Relaxed surfaces of Ga2Be4Ge3SiN10 (C2)

Miller indices refer to the conventional cell with roughly a = 4.2 Å, b = 21.2 Å, c = 4.2 Å, beta = 90.0°. A slab's termination, or an adsorbate's site, needn't be the most stable one. Unless it was free, the lattice is the bulk crystal's, which may come from another functional.

A (101) slab (28 Be, 14 Ga, 21 Ge, 70 N and 7 Si atoms), relaxed in r2SCAN:
140
Lattice="5.9596 0 0 0 21.2427 0 0 0 23.0001" pbc="T T F"
N 5.928 19.922 6.937
N 3.108 19.962 6.935
N 0.004 7.189 7.027
N 3.133 7.296 7.043
N 3.005 11.875 6.981
N 0 15.757 7.038
N 0.053 3.055 7.074
N 3.039 3.101 7.099
Ga 1.569 10.82 7.142
Ga 4.445 10.824 7.132
N 0.029 11.802 7.102
N 3.133 15.815 7.083
Ge 1.633 6.443 7.249
Be 4.502 19.137 7.215
Ge 1.552 19.158 7.189
Si 1.585 2.38 7.324
Be 4.477 2.363 7.301
Be 4.489 6.44 7.263
Ge 1.617 14.985 7.258
Be 4.503 14.972 7.282
Be 3.017 8.385 8.4
N 1.573 9.392 8.421
N 4.442 9.398 8.42
Ga 0.014 21.197 8.385
Ga 3.032 21.207 8.399
N 1.519 1.116 8.483
N 4.506 1.169 8.548
Ge 0.018 4.199 8.53
Be 3.026 4.171 8.485
N 4.443 5.225 8.474
Ge 0.023 8.37 8.454
Si 0.027 12.779 8.523
Be 3.013 12.777 8.484
N 4.521 13.743 8.498
Ge 0.025 16.893 8.5
Be 3.025 16.894 8.455
N 1.584 17.897 8.538
N 4.45 17.933 8.457
N 1.587 5.182 8.597
N 1.511 13.711 8.588
Si 4.489 2.124 10.03
N 3.021 3.103 9.98
Be 1.505 6.294 10.042
Ge 4.481 6.288 10.024
N 0.06 7.343 10.048
N 2.941 7.334 9.958
Ga 1.502 10.59 9.996
Ga 4.49 10.588 9.997
N 0.014 11.795 9.999
N 2.999 11.779 10.039
Be 1.507 14.807 10.049
Ge 4.484 14.804 10.036
N 2.946 15.85 9.966
Be 1.508 19.001 10.018
Ge 4.485 18.991 10.007
N 0.072 20.026 9.972
N 2.941 20.03 9.977
Be 1.501 2.129 10.058
N 5.949 3.121 10.072
N 0.061 15.859 10.083
N 1.442 5.231 11.441
N 1.513 13.729 11.449
N 1.443 17.953 11.448
N 1.487 1.159 11.516
N 4.473 1.159 11.484
Be 0 4.167 11.5
Ge 2.98 4.168 11.5
Be 0 8.364 11.5
Ge 2.98 8.368 11.5
N 1.429 9.394 11.499
N 4.531 9.394 11.501
Be 0 12.748 11.5
Si 2.98 12.748 11.5
Be 0 16.902 11.5
Ge 2.98 16.899 11.5
Ga 0 21.19 11.5
Ga 2.98 21.197 11.5
N 4.517 5.231 11.559
N 4.446 13.729 11.551
N 4.517 17.953 11.552
Be 4.459 2.129 12.943
N 0.011 3.121 12.928
N 5.898 15.859 12.917
Si 1.471 2.124 12.97
N 2.939 3.103 13.02
Ge 1.479 6.288 12.976
Be 4.455 6.294 12.958
N 3.018 7.334 13.042
N 5.9 7.343 12.952
Ga 1.47 10.588 13.003
Ga 4.457 10.59 13.005
N 2.961 11.779 12.962
N 5.946 11.795 13.001
Ge 1.476 14.804 12.964
Be 4.453 14.807 12.951
N 3.013 15.85 13.034
Ge 1.475 18.991 12.993
Be 4.451 19.001 12.982
N 3.019 20.03 13.023
N 5.888 20.026 13.028
N 4.372 5.182 14.403
N 4.448 13.711 14.412
N 4.44 1.116 14.518
N 1.454 1.169 14.452
Be 2.933 4.171 14.515
Ge 5.942 4.199 14.47
N 1.516 5.225 14.526
Ge 5.936 8.37 14.546
Be 2.947 12.777 14.516
Si 5.933 12.779 14.477
N 1.438 13.743 14.502
Be 2.935 16.894 14.545
Ge 5.935 16.893 14.501
N 1.51 17.933 14.543
N 4.376 17.897 14.462
Be 2.943 8.385 14.6
N 1.518 9.398 14.581
N 4.387 9.392 14.579
Ga 2.927 21.207 14.601
Ga 5.945 21.197 14.615
Be 1.483 2.363 15.699
Si 4.375 2.38 15.676
Be 1.47 6.44 15.737
Be 1.457 14.972 15.718
Ge 4.343 14.985 15.742
Ge 4.327 6.443 15.751
Be 1.457 19.137 15.785
Ge 4.407 19.158 15.811
N 2.921 3.101 15.901
N 5.907 3.055 15.926
Ga 1.515 10.824 15.868
Ga 4.39 10.82 15.858
N 5.931 11.802 15.898
N 2.826 15.815 15.917
N 5.955 7.189 15.973
N 2.826 7.296 15.957
N 2.955 11.875 16.019
N 0 15.757 15.962
N 0.031 19.922 16.063
N 2.851 19.962 16.065

A (10-1) slab (28 Be, 14 Ga, 21 Ge, 70 N and 7 Si atoms), relaxed in r2SCAN:
140
Lattice="5.9629 0 0 0 21.2427 0 0 0 22.9969" pbc="T T F"
N 4.524 7.394 7.044
N 1.493 11.949 6.965
N 4.479 11.998 6.972
N 1.507 20.002 6.995
N 4.489 20.068 6.953
N 1.384 3.199 7.051
N 4.52 3.257 7.133
N 1.395 7.334 7.069
N 1.377 15.864 7.085
N 4.519 15.967 7.062
Ga 0.062 21.055 7.118
Ga 2.952 21.051 7.127
Be 0.026 12.681 7.241
Be 0.025 4.039 7.292
Ge 2.896 4.024 7.268
Be 0.02 8.17 7.262
Ge 2.911 8.167 7.256
Si 2.971 12.653 7.261
Be 0.024 16.732 7.279
Ge 2.885 16.714 7.261
N 3.02 1.219 8.437
N 5.961 1.215 8.44
Be 1.498 2.157 8.44
N 0.011 9.443 8.411
Ga 1.487 10.653 8.386
Ga 4.502 10.661 8.368
Be 1.502 19.024 8.442
Si 4.494 2.169 8.48
N 0.074 5.262 8.494
Be 1.492 6.303 8.487
Ge 4.496 6.287 8.527
N 2.997 9.495 8.526
N 2.939 13.831 8.525
Be 1.49 14.829 8.488
Ge 4.499 14.832 8.525
N 0.066 17.979 8.467
Ge 4.492 19.016 8.474
N 2.928 5.302 8.59
N 0.066 13.793 8.571
N 2.934 18.019 8.559
N 1.517 20.068 9.94
Ga 0.026 0.014 9.994
Ga 3.013 0.013 9.991
N 1.571 3.145 10.041
N 4.46 3.125 9.997
Ge 0.031 4.189 10.033
Be 3.013 4.19 10.049
N 1.566 7.374 9.965
Ge 0.027 8.431 10.006
Be 3.016 8.408 10.041
N 1.493 11.82 9.981
N 4.528 11.821 9.975
Si 0.03 12.791 10.019
Be 3.01 12.788 10.034
N 1.579 15.895 9.978
Ge 0.031 16.937 10.029
Be 3.013 16.934 10.048
N 4.459 7.364 10.066
N 4.449 15.887 10.08
N 4.503 20.057 10.053
N 3.085 5.264 11.445
N 3.028 9.448 11.44
N 3.073 18 11.445
N 0.067 1.209 11.499
N 3.005 1.209 11.498
Si 1.536 2.169 11.498
Be 4.517 2.167 11.498
Ge 1.536 6.319 11.498
Be 4.517 6.327 11.498
Ga 1.536 10.649 11.498
Ga 4.517 10.654 11.498
N 0.001 13.766 11.484
N 3.071 13.766 11.513
Ge 1.536 14.83 11.498
Be 4.517 14.837 11.498
Be 4.517 19.04 11.498
Ge 1.536 19.051 11.498
N 5.95 5.264 11.552
N 0.043 9.448 11.557
N 5.961 18 11.552
Be 0.059 4.19 12.948
N 4.575 7.364 12.931
N 4.585 15.887 12.917
Be 0.058 16.934 12.949
N 4.531 20.057 12.944
Ga 0.059 0.013 13.005
Ga 3.045 0.014 13.002
N 1.5 3.145 12.956
N 4.575 3.125 13
Ge 3.041 4.189 12.964
N 1.506 7.374 13.032
Be 0.055 8.408 12.956
Ge 3.045 8.431 12.99
N 1.579 11.82 13.015
N 4.506 11.821 13.022
Be 0.061 12.788 12.962
Si 3.042 12.791 12.978
N 1.493 15.895 13.019
Ge 3.04 16.937 12.968
N 1.555 20.068 13.057
N 0.143 5.302 14.407
N 3.006 13.793 14.426
N 0.138 18.019 14.438
Si 4.541 2.169 14.517
N 2.997 5.262 14.503
Be 1.579 6.303 14.51
Ge 4.538 6.287 14.47
N 0.074 9.495 14.471
N 0.133 13.831 14.472
Be 1.582 14.829 14.509
Ge 4.536 14.832 14.472
N 3.006 17.979 14.53
Ge 4.543 19.016 14.523
N 0.052 1.219 14.559
N 3.074 1.215 14.557
Be 1.573 2.157 14.557
N 3.061 9.443 14.585
Ga 1.585 10.653 14.611
Ga 4.532 10.661 14.629
Be 1.57 19.024 14.555
Ge 0.176 4.024 15.729
Be 3.046 4.039 15.705
Ge 0.16 8.167 15.741
Be 3.051 8.17 15.735
Si 0.1 12.653 15.736
Ge 0.187 16.714 15.736
Be 3.047 16.732 15.718
Be 3.046 12.681 15.756
N 1.687 3.199 15.946
N 4.515 3.257 15.864
N 1.676 7.334 15.928
N 1.694 15.864 15.912
N 4.516 15.967 15.935
Ga 0.119 21.051 15.87
Ga 3.009 21.055 15.879
N 4.511 7.394 15.953
N 1.578 11.949 16.032
N 4.555 11.998 16.025
N 1.565 20.002 16.002
N 4.546 20.068 16.044

A (051) slab (28 Be, 14 Ga, 21 Ge, 70 N and 7 Si atoms), relaxed in r2SCAN with the first 60 atoms held:
140
Lattice="4.2365 0 0 0.0114 29.8493 0 0 0 23.1362" pbc="T T F"
N 1.101 1.566 9.955
Ge 0.001 3.067 10.005
Be 0.002 6.03 10.027
N 1.056 7.458 9.984
Ge 0.003 8.994 10.047
N 1.024 16.549 10.014
Be 0.007 17.995 10.001
N 1.068 19.428 9.966
Ge 0.008 20.958 10.023
Be 0.009 23.918 10.048
N 1.02 25.391 10.043
Ga 0 0.002 10.083
N 1.06 4.597 10.062
N 1.111 10.49 10.067
Be 0.005 11.908 10.117
Ga 0.006 14.928 10.083
N 1.074 22.489 10.091
Si 0.01 26.834 10.116
N 1.08 13.345 10.197
N 1.054 28.244 10.172
N 3.226 17.964 11.447
N 3.137 3.098 11.506
Be 2.121 4.544 11.493
N 3.181 5.976 11.458
Ge 2.122 7.507 11.515
Be 2.123 10.466 11.54
N 3.134 11.94 11.535
Ge 2.126 19.465 11.497
Be 2.127 22.427 11.519
N 3.181 23.856 11.476
Ge 2.128 25.392 11.539
Ga 2.119 1.476 11.575
N 3.188 9.037 11.583
Si 2.124 13.382 11.608
Ga 2.125 16.4 11.576
N 3.185 20.995 11.554
N 3.236 26.888 11.559
Be 2.13 28.306 11.609
N 3.167 14.793 11.664
N 3.206 29.743 11.689
N 1.104 4.512 12.939
Ge 0.003 6.013 12.989
N 1.062 7.544 13.046
Be 0.005 8.976 13.011
N 1.058 10.404 12.968
Ge 0.006 11.94 13.032
N 1.026 19.495 12.999
Be 0.009 20.942 12.986
N 1.07 22.374 12.951
Ge 0.01 23.905 13.007
Be 0.011 26.864 13.033
N 1.023 28.338 13.028
Ga 0.002 2.949 13.068
N 1.114 13.436 13.051
Be 0.007 14.855 13.101
Ga 0.008 17.874 13.067
N 1.076 25.435 13.076
Si 0.013 29.78 13.1
N 1.045 1.341 13.156
N 1.083 16.291 13.182
N 1.004 28.458 6.918
N 0.91 13.602 6.998
N 0.958 16.476 7.028
N 1.054 1.709 7.052
N 0.955 4.515 7.064
N 1.065 7.626 7.106
N 1.057 19.603 7.083
N 0.919 22.432 7.129
N 1.115 25.283 7.091
Ge 0.195 0.213 7.194
N 1.107 10.361 7.204
Ga 0.182 11.955 7.212
Be 0.163 14.993 7.248
Ge 0.202 18.089 7.246
Ga 0.17 26.835 7.192
Be 0.187 3.071 7.27
Ge 0.2 6.149 7.272
Be 0.189 20.924 7.296
Be 0.235 9.007 7.354
Si 0.226 23.914 7.39
Be 2.125 1.615 8.442
N 3.096 0.142 8.481
N 3.169 3.019 8.46
Ge 2.122 4.562 8.494
Be 2.136 7.564 8.485
N 3.144 8.985 8.541
Ga 2.094 13.435 8.468
N 3.19 15.016 8.454
Ge 2.117 16.502 8.481
N 3.125 18.069 8.538
Be 2.115 19.478 8.471
N 3.178 20.911 8.469
Ge 2.133 22.406 8.539
N 3.182 23.972 8.529
Ga 2.121 28.369 8.549
N 3.136 6.097 8.583
Si 2.125 10.441 8.56
Be 2.151 25.373 8.601
N 3.152 11.841 8.664
N 3.195 26.791 8.669
N 3.126 6.057 14.536
Be 2.139 7.491 14.503
N 3.14 8.899 14.496
Ge 2.127 10.485 14.514
N 3.196 20.926 14.458
N 3.198 23.96 14.548
N 3.152 26.799 14.473
N 3.234 29.839 14.547
Ga 2.117 4.434 14.604
N 3.192 11.973 14.595
Be 2.124 13.414 14.594
N 3.091 14.863 14.555
Si 2.118 16.338 14.619
Ge 2.124 22.419 14.559
Be 2.158 25.344 14.578
Ge 2.138 28.333 14.56
Be 2.132 1.367 14.676
N 3.139 2.836 14.701
N 3.138 17.733 14.66
Ga 2.096 19.361 14.686
Si 0.201 2.778 15.842
Ge 0.202 8.945 15.791
Be 0.192 11.969 15.771
Ge 0.208 14.802 15.801
Be 0.169 17.82 15.839
Be 0.238 23.902 15.759
Ge 0.224 26.753 15.786
Be 0.218 29.822 15.782
Ga 0.188 20.873 15.95
N 1.001 1.372 15.998
Ga 0.158 5.965 15.959
N 0.996 10.512 15.998
N 1.054 13.288 15.96
N 1.04 16.374 15.977
N 1.037 22.513 16.016
N 1.095 25.278 15.964
N 0.992 28.382 16.009
N 1.17 7.486 16.075
N 0.893 19.213 16.142
N 0.901 4.287 16.152

A (11-1) slab (16 Be, 8 Ga, 12 Ge, 40 N and 4 Si atoms), relaxed in r2SCAN with the first 32 atoms held:
80
Lattice="5.9629 0 0 -1.5058 10.7253 0 0 0 25.3554" pbc="T T F"
N -0.009 0.984 10.594
N 3.021 0.984 10.592
Be 1.506 1.94 10.727
Si 4.487 1.939 10.727
N 0.073 4.991 11.105
N 2.939 4.978 11.203
Be 1.506 6.021 11.299
Ge 4.487 6.015 11.299
N 0.015 9.125 11.675
N 2.997 9.109 11.792
Ga 1.506 10.308 11.901
Ga 4.487 10.307 11.901
N 4.456 2.701 12.316
N 1.567 2.695 12.36
Ge 0.03 3.739 12.484
Be 3.012 3.74 12.484
N 1.567 6.854 12.872
N 4.456 6.841 12.968
Ge 0.03 7.887 13.065
Be 3.012 7.881 13.065
N 0.069 0.57 13.542
N 3.002 0.57 13.545
Si 1.536 1.525 13.678
Be 4.517 1.527 13.678
N 3.084 4.577 14.056
N -0.013 4.564 14.153
Ge 1.536 5.601 14.249
Be 4.517 5.607 14.25
N 3.026 8.711 14.626
N 0.045 8.695 14.743
Ga 1.536 9.893 14.851
Ga 4.517 9.894 14.851
N 4.298 7.651 7.046
N 1.471 7.716 7.059
Ge -0.137 8.409 7.39
Be 2.924 8.432 7.37
N -0.024 1.507 7.611
N 2.962 1.543 7.628
Be 4.387 6.159 7.827
Si 1.457 2.16 7.998
Be 4.469 2.182 7.982
N 2.972 5.364 8.143
Ge 1.433 6.324 8.286
N -0.161 5.422 8.367
N 2.952 9.549 8.689
Ga 2.981 0.024 8.82
Ga 5.932 0.022 8.838
N -0.034 9.583 8.81
N 4.511 3.115 9.438
N 1.424 3.164 9.4
Be -0.037 4.174 9.503
Ge 2.987 4.177 9.5
N 1.448 7.244 10.02
N 4.565 7.353 10.051
Be 0.033 8.285 10.145
Ge 2.968 8.291 10.098
N 1.502 2.29 15.271
N 4.583 2.26 15.316
Be 0.044 3.303 15.349
Ge 3.062 3.327 15.415
N 4.579 6.454 15.834
N 1.507 6.421 15.935
Ge 3.048 7.472 16.026
Be 0.044 7.464 16.065
N 0.049 0.141 16.578
N 3.07 0.139 16.572
Be 1.572 1.079 16.691
Si 4.537 1.087 16.668
Be 1.56 5.077 16.923
N 2.98 4.202 17.116
N 0.137 4.27 17.081
Ge 4.547 5.342 17.363
N 0.049 8.221 17.648
N 3.03 8.284 17.697
Ga 1.495 9.286 17.667
Ga 4.567 9.285 17.666
N 4.505 1.992 18.147
Ge 0.169 2.759 18.109
Be 3.036 2.789 18.078
N 1.683 1.916 18.224

A (111) slab (16 Be, 8 Ga, 12 Ge, 40 N and 4 Si atoms), relaxed in r2SCAN with the first 32 atoms held:
80
Lattice="5.9596 0 0 1.5049 10.7255 0 0 0 25.3583" pbc="T T F"
Ga 1.505 10.722 10.525
Ga 4.485 10.721 10.525
N 1.491 1.187 10.716
N 4.469 1.194 10.669
Ge 2.98 4.153 11.108
Be 5.96 4.154 11.108
N 1.441 5.199 11.196
N 4.518 5.183 11.311
Ge 2.98 8.301 11.69
Be 5.96 8.295 11.689
N 1.431 9.324 11.834
N 4.529 9.324 11.834
Si 1.475 1.939 12.303
Be 4.455 1.94 12.303
N 5.967 2.911 12.393
N 2.942 2.899 12.484
Ge 1.475 6.015 12.875
Be 4.455 6.021 12.875
N 5.896 7.061 12.974
N 3.013 7.048 13.067
Ga 1.475 10.307 13.477
Ga 4.455 10.308 13.477
N 1.459 0.78 13.621
N 4.441 0.773 13.669
Be 2.95 3.74 14.061
Ge 5.93 3.738 14.06
N 4.391 4.785 14.149
N 1.508 4.769 14.264
Be 2.95 7.881 14.642
Ge 5.93 7.886 14.643
N 1.519 8.909 14.786
N 4.381 8.909 14.786
N 5.954 7.744 7.105
N 3.128 7.856 7.125
Ge 1.625 6.987 7.226
Be 4.48 6.971 7.253
Ga 2.933 0.617 7.718
Ga 6.015 0.609 7.72
N 1.491 1.683 7.71
N 4.476 1.596 7.804
Ge 5.98 4.414 7.991
N 4.429 5.567 8.227
N 1.587 5.476 8.266
Be 3.018 4.679 8.434
Be 3.016 8.745 8.632
Ge 5.98 8.736 8.674
N 1.572 9.749 8.781
N 4.437 9.754 8.783
Be 1.484 2.367 9.331
Si 4.491 2.36 9.358
N 3.02 3.337 9.434
N 5.951 3.31 9.528
Ge 4.505 6.428 9.94
Be 1.493 6.457 10.001
N 2.946 7.478 10.006
N 6.03 7.48 10.089
Be 1.471 1.547 15.21
Si 4.411 1.537 15.252
N 5.932 2.402 15.306
N 2.963 2.514 15.333
Be 1.416 5.592 15.875
Ge 4.431 5.578 15.871
N 2.871 6.603 15.927
N 5.957 6.635 16.016
Ga 1.411 9.873 16.531
Ga 4.427 9.87 16.547
N 1.411 0.3 16.612
N 4.394 0.358 16.563
N 1.302 4.333 16.988
Ge 2.889 3.437 17.069
N 4.426 4.39 17.232
Ge 2.9 7.67 17.433
Be 5.903 7.659 17.406
Be 5.854 3.584 17.515
N 1.341 8.425 17.796
N 4.479 8.397 17.787
Si 1.34 1.417 17.915
Be 4.393 1.391 17.964
N 2.866 2.016 18.271
N 5.837 2.071 18.279

A (041) slab (16 Be, 8 Ga, 12 Ge, 40 N and 4 Si atoms), relaxed in r2SCAN with the first 29 atoms held:
80
Lattice="4.2365 0 0 -2.1137 13.534 0 0 0 26.8994" pbc="T T F"
Ge 2.119 4.704 11.166
N 3.185 6.218 11.403
Be 2.121 7.643 11.517
N -1.105 9.108 11.675
Si 2.122 10.534 11.906
N -1.071 11.93 12.117
Ga 0 0.002 12.207
N 1.101 1.571 12.251
Ge 0.001 3.057 12.467
N 1.06 4.572 12.692
Be 0.002 5.999 12.815
N 1.056 7.424 12.93
Ge 0.003 8.943 13.162
N 1.111 10.428 13.347
Be 0.005 11.832 13.553
N 1.08 13.251 13.791
Ga 2.119 1.303 13.852
N 3.137 2.922 13.962
Be 2.121 4.361 14.109
N 3.181 5.788 14.232
Ge 2.122 7.303 14.457
N -1.049 8.817 14.694
Be 2.123 10.242 14.809
N -1.102 11.707 14.966
Si 2.124 13.133 15.198
N 1.045 0.995 15.409
Ga 0.002 2.602 15.498
N 1.104 4.17 15.543
Ge 0.003 5.656 15.758
N 1.075 7.957 7.169
Be -0.073 6.968 7.343
Ga 0.165 9.64 7.345
N 0.933 11.263 7.304
N 3.081 0.577 7.687
Be 0.172 12.633 7.738
Ge 2.298 2.163 8.055
N 3.183 3.685 8.074
N 3.094 6.493 8.398
Be 2.325 4.953 8.479
Si 2.074 7.951 8.587
N -1.107 9.311 8.743
Ga 2.09 10.956 8.788
N -1.039 12.504 8.929
Ge -0.004 0.462 9.141
N 1.011 2.002 9.372
Be 0.001 3.415 9.458
N 1.06 4.864 9.605
Ge 0.025 6.365 9.934
N 1.106 7.846 10.052
Be 0.008 9.271 10.289
N 1.094 10.647 10.468
Ga -0.001 12.228 10.562
N 3.134 0.322 10.66
Be 2.129 1.753 10.856
N 3.185 3.205 10.919
N 1.058 7.182 15.973
Be 0.032 8.615 16.08
N 1.07 10.02 16.203
Ge 0.022 11.561 16.445
N 1.116 13.027 16.603
Be 2.131 0.911 16.839
N 3.183 2.296 17.049
Ga 2.129 3.864 17.211
N 3.125 5.545 17.269
Be 2.155 6.949 17.433
N -1.081 8.374 17.538
Ge 2.142 9.93 17.766
N -1.033 11.41 17.979
N 1.025 0.768 18.242
Be 2.171 12.847 18.202
Si -0.006 2.2 18.555
N 0.918 3.644 18.636
Ga 0.161 5.276 18.703
Ge 0.213 8.256 18.84
N 1.179 6.795 18.95
N 1 9.799 19.216
Be 0.207 11.265 19.161
Ge 2.374 0.566 19.522
N 1.068 12.541 19.463
N 3.279 2.004 19.922
